Relaxed structures: Pnma Sb2Se3(100) on I-42d CaGeN2(001)

2 cells of Sb2Se3(100) on 3 of CaGeN2(001), with [010] along [1-10]; the film is strained by −0.9% and −3.7% in the plane and +2.5% along its normal. The learned potential PET-MAD placed the film on the substrate, for up to three pairs of terminations. DFT then relaxed up to 6 Å on each side of the interface, with the rest of the substrate held and the rest of the film rigid, and the same atoms of each slab alone.

The interface (33 Ca, 33 Ge, 66 N, 32 Sb and 48 Se atoms), relaxed in r2SCAN+rVV10:
212
Lattice="5.4352 5.4352 0 -10.8705 5.4352 0 0 0 57.6" pbc="T T F"
N 0.778 1.96 6.564
N -4.657 7.395 6.564
N 0.778 7.395 6.564
Ca -2.644 2.735 6.949
Ca -8.079 8.17 6.949
Ca -2.644 8.17 6.949
Ge 0.262 0.447 7.237
Ge -5.173 5.882 7.237
Ge 0.262 5.882 7.237
N -4.08 4.582 7.949
N 1.356 4.582 7.949
N -4.08 10.017 7.949
N -1.347 0.88 8.04
N -6.782 6.315 8.04
N -1.347 6.315 8.04
Ca -5.331 2.784 8.885
Ca 0.104 2.784 8.885
Ge -8.136 5.411 8.908
Ge -2.701 5.411 8.908
Ge 2.734 5.411 8.908
Ca -5.331 8.219 8.885
N -7.237 4.009 9.727
N -1.802 4.009 9.727
N 3.634 4.009 9.727
N -9.057 6.72 9.864
N -3.622 6.72 9.864
N 1.813 6.72 9.864
Ge -2.707 2.687 10.682
Ca -5.457 5.439 10.688
Ca -0.022 5.439 10.688
Ca 5.413 5.439 10.688
Ge -8.142 8.123 10.682
Ge -2.707 8.123 10.682
N -4.084 3.634 11.531
N 1.351 3.634 11.531
N -4.084 9.069 11.531
N -1.369 1.784 11.604
N -6.804 7.22 11.604
N -1.369 7.22 11.604
Ge -5.435 2.718 12.448
Ge 0 2.718 12.448
Ca -8.153 5.435 12.448
Ca -2.718 5.435 12.448
Ca 2.718 5.435 12.448
Ge -5.435 8.153 12.448
N 0.928 1.359 13.331
N -6.364 4.076 13.331
N -0.928 4.076 13.331
N -4.507 6.794 13.331
N 0.929 6.794 13.331
N -6.364 9.512 13.331
Ge 0 0 14.215
Ca -2.718 2.718 14.215
Ca 2.718 2.718 14.215
Ge -5.435 5.435 14.215
Ge 0 5.435 14.215
Ca -2.718 8.153 14.215
N -1.359 0.928 15.098
N -4.076 4.507 15.098
N 1.359 4.507 15.098
N -6.794 6.364 15.098
N -1.359 6.364 15.098
N -4.076 9.942 15.098
Ca -5.435 2.718 15.982
Ca 0 2.718 15.982
Ge -8.153 5.435 15.982
Ge -2.718 5.435 15.982
Ge 2.718 5.435 15.982
Ca -5.435 8.153 15.982
N -7.224 4.076 16.865
N -1.789 4.076 16.865
N 3.646 4.076 16.865
N -9.081 6.794 16.865
N -3.646 6.794 16.865
N 1.789 6.794 16.865
Ca 0 0 17.748
Ge -2.718 2.718 17.748
Ge 2.718 2.718 17.748
Ca -5.435 5.435 17.748
Ca 0 5.435 17.748
Ge -2.718 8.153 17.748
N -1.359 1.789 18.632
N -4.076 3.646 18.632
N 1.359 3.646 18.632
N -6.794 7.224 18.632
N -1.359 7.224 18.632
N -4.076 9.081 18.632
Ge -5.435 2.718 19.515
Ge 0 2.718 19.515
Ca -8.153 5.435 19.515
Ca -2.718 5.435 19.515
Ca 2.718 5.435 19.515
Ge -5.435 8.153 19.515
N 0.93 1.364 20.4
N -6.393 4.062 20.381
N -0.919 4.059 20.387
N -4.532 6.764 20.368
N 0.936 6.811 20.411
N -6.335 9.505 20.464
Ge 0.008 5.415 21.24
Ge -0.003 0.047 21.337
Ca -2.701 2.712 21.277
Ge -5.47 5.419 21.265
Ca -8.156 8.147 21.274
Ca -2.793 8.177 21.306
N -1.447 6.333 21.943
N 1.411 4.555 22.122
N -1.359 0.975 22.206
N -4.154 4.472 22.181
N -6.802 6.332 22.191
N -4.083 10.028 22.263
Ge -2.759 5.469 22.913
Ca -0.008 7.98 22.874
Ca -5.502 8.235 22.999
Ca 0.099 2.824 23.143
Ge -8.133 5.445 23.142
Ge 2.696 5.477 23.108
N -3.673 6.9 23.631
N -7.211 3.935 23.901
N 1.832 6.972 23.878
N 3.628 4.185 24.031
N -1.929 4.256 23.984
N -8.927 6.907 24.064
Ge -2.345 2.586 24.626
Ca -5.342 5.353 24.68
Ge -2.671 7.964 24.71
Ge -7.816 8.122 24.936
Ca 0.042 0.271 25.123
N -6.191 7.318 25.286
N -0.81 2.322 25.428
N -1.683 7.035 25.948
Ca -0.753 4.761 25.999
Se -4.932 8.43 26.098
Se 2.058 3.51 27.115
Se -7.709 4.806 27.076
Sb -2.429 7.645 27.721
Se -0.3 0.566 28.056
Sb -4.686 4.82 28.267
Sb -6.615 9.053 28.653
Se -2.077 4.452 28.774
Se -0.03 7.755 29.114
Sb -8.741 6.016 29.205
Sb -2.173 2.117 30.203
Se -5.588 5.885 30.339
Sb 0.724 4.579 30.517
Se -3.651 9.216 30.488
Se 3.264 4.452 31.057
Se 0.245 2.127 31.278
Sb -1.211 8.707 31.326
Se -3.194 3.312 32.268
Sb -2.469 5.899 32.339
Se 0.11 5.582 32.806
Se -8.387 5.961 33.549
Se -5.67 8.679 33.549
Sb -0.167 0.447 34.373
Sb 2.551 3.165 34.373
Se -4.944 5.224 34.55
Se -2.226 7.941 34.55
Se -0.186 3.195 35.516
Se 2.531 5.912 35.516
Sb -7.3 4.867 35.75
Sb -4.583 7.585 35.75
Sb -3.179 3.454 36.519
Sb -0.461 6.172 36.519
Se -7.561 7.828 36.749
Se -4.844 10.546 36.749
Se -5.521 3.077 37.735
Se -2.803 5.794 37.735
Sb 0.564 2.44 37.904
Sb 3.281 5.158 37.904
Se -2.084 2.353 38.721
Se 0.634 5.07 38.721
Se -7.52 5.068 39.695
Se -4.802 7.786 39.695
Sb -4.869 5.153 40.521
Sb -2.151 7.871 40.521
Se -0.096 0.373 40.692
Se 2.622 3.091 40.692
Se -2.127 5.117 41.67
Se 0.59 7.835 41.67
Sb -8.611 6.168 41.89
Sb -5.893 8.886 41.89
Sb -1.862 2.144 42.676
Sb 0.856 4.862 42.676
Se -5.627 5.919 42.9
Se -2.909 8.637 42.9
Se 0.483 2.517 43.885
Se 3.201 5.235 43.885
Sb -5.595 3.167 44.051
Sb -2.877 5.885 44.051
Se -2.953 3.247 44.878
Se -0.236 5.964 44.878
Se -8.387 5.961 45.848
Se -5.67 8.679 45.848
Sb -0.18 0.485 46.714
Sb 2.537 3.203 46.714
Se -4.903 5.192 46.927
Se -2.185 7.91 46.927
Se -0.194 3.202 47.853
Se 2.524 5.92 47.853
Sb -7.34 4.92 48.045
Sb -4.623 7.638 48.045
Se -7.524 7.811 49.033
Se -4.806 10.528 49.033
Sb -3.343 3.63 49.052
Sb -0.625 6.348 49.052
Sb 0.511 2.501 50.236
Sb 3.228 5.218 50.236
Se -5.613 3.183 50.322
Se -2.895 5.9 50.322
Se -2.058 2.345 51.159
Se 0.659 5.063 51.159

The strained slab of Pnma Sb2Se3(100) alone (32 Sb and 48 Se atoms), relaxed in r2SCAN+rVV10:
80
Lattice="5.4352 5.4352 0 -10.8705 5.4352 0 0 0 38.4" pbc="T T F"
Se -7.512 5.09 7.299
Se -4.795 7.809 7.3
Se -0.181 0.482 8.123
Se 2.536 3.199 8.123
Sb -4.947 5.243 8.202
Sb -2.23 7.96 8.203
Se -2.106 5.122 9.408
Sb -8.793 6.376 9.402
Se 0.609 7.842 9.406
Sb -6.077 9.095 9.402
Sb -1.917 2.213 10.391
Sb 0.801 4.931 10.391
Se -5.631 5.931 10.582
Se -2.915 8.647 10.583
Se 0.52 2.495 11.506
Se 3.238 5.212 11.507
Sb -5.63 3.211 11.733
Sb -2.905 5.921 11.738
Se -2.945 3.243 12.591
Se -0.226 5.962 12.591
Se -8.385 5.973 13.512
Se -5.667 8.691 13.512
Sb -0.164 0.459 14.335
Sb 2.553 3.177 14.335
Se -4.941 5.236 14.512
Se -2.224 7.954 14.512
Se -0.184 3.207 15.478
Se 2.534 5.925 15.478
Sb -7.298 4.879 15.712
Sb -4.58 7.597 15.712
Sb -3.176 3.466 16.481
Sb -0.458 6.184 16.481
Se -7.559 7.84 16.712
Se -4.841 10.558 16.712
Se -5.518 3.089 17.698
Se -2.801 5.806 17.698
Sb 0.566 2.452 17.866
Sb 3.284 5.17 17.866
Se -2.081 2.365 18.684
Se 0.636 5.083 18.684
Se -7.517 5.08 19.657
Se -4.799 7.798 19.657
Sb -4.866 5.166 20.483
Sb -2.149 7.883 20.483
Se -0.093 0.385 20.655
Se 2.624 3.103 20.655
Se -2.125 5.13 21.632
Se 0.593 7.847 21.632
Sb -8.609 6.18 21.853
Sb -5.891 8.898 21.853
Sb -1.859 2.156 22.639
Sb 0.858 4.874 22.639
Se -5.624 5.931 22.863
Se -2.906 8.649 22.863
Se 0.486 2.53 23.848
Se 3.203 5.247 23.848
Sb -5.592 3.179 24.014
Sb -2.875 5.897 24.014
Se -2.951 3.259 24.841
Se -0.233 5.977 24.841
Se -8.385 5.973 25.811
Se -5.667 8.691 25.811
Sb -0.178 0.498 26.676
Sb 2.54 3.215 26.676
Se -4.9 5.204 26.89
Se -2.183 7.922 26.89
Se -0.191 3.214 27.816
Se 2.526 5.932 27.816
Sb -7.338 4.933 28.007
Sb -4.62 7.65 28.007
Sb -3.34 3.643 29.014
Sb -0.623 6.36 29.014
Se -7.521 7.823 28.996
Se -4.803 10.54 28.996
Sb 0.513 2.513 30.198
Sb 3.231 5.231 30.198
Se -5.61 3.195 30.284
Se -2.892 5.912 30.284
Se -2.056 2.358 31.121
Se 0.662 5.075 31.121
